Relaxed structures: P213 PdGa(100) on Pnma TiSi(210)

2 cells of PdGa(100) on 1 of TiSi(210), with [010] along [001]; the film is strained by +2.0% and −0.4% in the plane and −0.6% along its normal. The learned potential PET-MAD placed the film on the substrate, for up to three pairs of terminations. DFT then relaxed up to 6 Å on each side of the interface, with the rest of the substrate held and the rest of the film rigid, and the same atoms of each slab alone.

The interface (20 Ga, 20 Pd, 20 Si and 20 Ti atoms), relaxed in r2SCAN+rVV10:
80
Lattice="4.9881 0 0 0 9.7399 0 0 0 35.84" pbc="T T F"
Si 0.737 1.668 6.593
Si 1.755 6.538 6.592
Ti 1.88 4.033 7.032
Ti 0.613 8.901 7.03
Si 4.323 3.433 7.305
Si 3.159 8.303 7.304
Ti 3.141 1.139 7.449
Ti 4.34 6.01 7.451
Si 0.66 4.338 9.175
Si 1.832 9.208 9.173
Ti 0.654 1.777 9.261
Ti 1.839 6.647 9.261
Ti 3.108 3.752 9.771
Ti 4.372 8.623 9.772
Si 3.243 1.203 9.951
Si 4.238 6.073 9.952
Si 1.772 2.121 11.566
Si 0.722 6.991 11.566
Ti 0.639 4.425 11.713
Ti 1.855 9.295 11.713
Ti 4.349 1.549 12.204
Ti 3.133 6.419 12.204
Si 3.224 3.854 12.352
Si 4.262 8.718 12.371
Si 1.756 4.825 13.937
Si 0.732 9.679 13.978
Ti 1.85 2.257 14.131
Ti 0.638 7.134 14.187
Si 4.271 1.662 14.718
Ti 4.331 4.247 14.684
Ti 3.129 9.111 14.705
Si 3.198 6.543 14.789
Si 0.625 2.615 16.424
Ti 1.776 4.864 16.399
Ti 0.666 0.072 16.495
Si 1.86 7.457 16.567
Ti 3.092 2.059 16.903
Ti 4.41 6.918 17.033
Si 4.162 4.375 17.381
Si 3.276 9.258 17.402
Ga 1.185 3.43 18.832
Pd 2.143 5.962 18.77
Ga 0.94 8.305 18.926
Pd 2.01 0.925 18.999
Ga 4.534 1.052 19.525
Pd 3.59 3.405 19.646
Ga 4.578 5.961 19.674
Pd 3.459 8.284 19.792
Pd 1.012 4.458 21.168
Ga 2.041 2.014 21.325
Ga 1.979 6.84 21.287
Pd 0.937 9.333 21.258
Ga 3.563 4.396 22.095
Ga 3.525 9.289 22.131
Pd 4.577 2.033 22.211
Pd 4.535 6.89 22.216
Pd 2.062 0.978 23.641
Pd 2.073 5.844 23.627
Ga 1.055 3.484 23.684
Ga 1.052 8.329 23.694
Ga 4.482 1.051 24.569
Pd 3.479 3.439 24.636
Ga 4.482 5.921 24.569
Pd 3.479 8.309 24.636
Pd 1.007 4.442 26.035
Pd 1.007 9.312 26.035
Ga 1.985 1.969 26.112
Ga 1.985 6.839 26.112
Pd 4.557 1.994 26.96
Ga 3.545 4.407 26.967
Pd 4.557 6.864 26.96
Ga 3.545 9.277 26.967
Pd 2.033 0.997 28.457
Pd 2.033 5.867 28.457
Ga 1.099 3.454 28.692
Ga 1.099 8.324 28.692
Ga 4.49 0.898 29.327
Pd 3.577 3.374 29.277
Ga 4.49 5.768 29.327
Pd 3.577 8.244 29.277

The strained slab of P213 PdGa(100) alone (20 Ga and 20 Pd atoms), relaxed in r2SCAN+rVV10:
40
Lattice="4.9881 0 0 0 9.7399 0 0 0 24" pbc="T T F"
Ga 1.025 3.269 6.827
Ga 1.025 8.14 6.826
Pd 1.943 0.887 6.852
Pd 1.942 5.757 6.852
Ga 4.409 0.953 7.405
Ga 4.409 5.824 7.406
Pd 3.502 3.366 7.64
Pd 3.502 8.236 7.64
Pd 0.951 4.388 9.134
Pd 0.951 9.258 9.134
Ga 2.013 1.91 9.173
Ga 2.013 6.78 9.172
Ga 3.53 4.35 10.005
Ga 3.53 9.22 10.005
Pd 4.543 1.958 10.061
Pd 4.543 6.828 10.061
Pd 2.053 0.938 11.509
Pd 2.053 5.808 11.509
Ga 1.038 3.422 11.558
Ga 1.038 8.292 11.558
Ga 4.479 0.996 12.434
Ga 4.479 5.866 12.434
Pd 3.475 3.384 12.501
Pd 3.475 8.254 12.501
Pd 1.003 4.387 13.9
Pd 1.003 9.257 13.9
Ga 1.981 1.914 13.977
Ga 1.981 6.784 13.977
Pd 4.554 1.939 14.825
Ga 3.541 4.352 14.832
Pd 4.554 6.809 14.825
Ga 3.541 9.222 14.832
Pd 2.03 0.942 16.322
Pd 2.03 5.812 16.322
Ga 1.096 3.399 16.557
Ga 1.096 8.269 16.557
Pd 3.574 3.319 17.142
Pd 3.574 8.189 17.142
Ga 4.486 0.843 17.192
Ga 4.486 5.713 17.192
